Relaxed surfaces of PtRu2Al4 (I4/mmm)

Miller indices refer to the conventional cell with roughly a = 3.1 Å, c = 19.8 Å. A slab's termination, or an adsorbate's site, needn't be the most stable one. Unless it was free, the lattice is the bulk crystal's, which may come from another functional.

A (001) slab (8 Al, 2 Pt and 4 Ru atoms), relaxed in r2SCAN:
14
Lattice="3.0846 0 0 0 3.0846 0 0 0 32.982" pbc="T T F"
Al 0 0 7.282
Ru 1.542 1.542 8.485
Al 0 0 9.966
Pt 1.542 1.542 11.458
Al 0 0 12.992
Ru 1.542 1.542 14.425
Al 0 0 15.709
Al 1.542 1.542 17.273
Ru 0 0 18.557
Al 1.542 1.542 19.99
Pt 0 0 21.524
Al 1.542 1.542 23.016
Ru 0 0 24.497
Al 1.542 1.542 25.7

A (110) slab (20 Al, 5 Pt and 10 Ru atoms), relaxed in r2SCAN:
35
Lattice="4.3623 0 0 -2.1811 10.0663 0 0 0 23.1446" pbc="T T F"
Al 2.181 4.292 7.114
Al 0 5.774 7.114
Al 2.181 1.481 7.241
Al 0 8.585 7.241
Ru 0 2.956 7.267
Ru 2.181 7.11 7.267
Pt 0 0 7.412
Al 0 1.564 9.392
Ru 2.181 3.001 9.407
Al 0 4.265 9.357
Al 2.181 5.801 9.357
Ru 0 7.065 9.407
Al 2.181 8.502 9.392
Pt 2.181 0 9.519
Pt 0 0 11.572
Al 2.181 1.589 11.572
Ru 0 2.998 11.572
Al 2.181 4.278 11.572
Al 0 5.789 11.572
Ru 2.181 7.068 11.572
Al 0 8.477 11.572
Pt 2.181 0 13.626
Ru 2.181 3.001 13.738
Ru 0 7.065 13.738
Al 0 1.564 13.753
Al 0 4.265 13.788
Al 2.181 5.801 13.788
Al 2.181 8.502 13.753
Pt 0 0 15.733
Al 2.181 1.481 15.904
Ru 0 2.956 15.878
Ru 2.181 7.11 15.878
Al 0 8.585 15.904
Al 2.181 4.292 16.031
Al 0 5.774 16.031
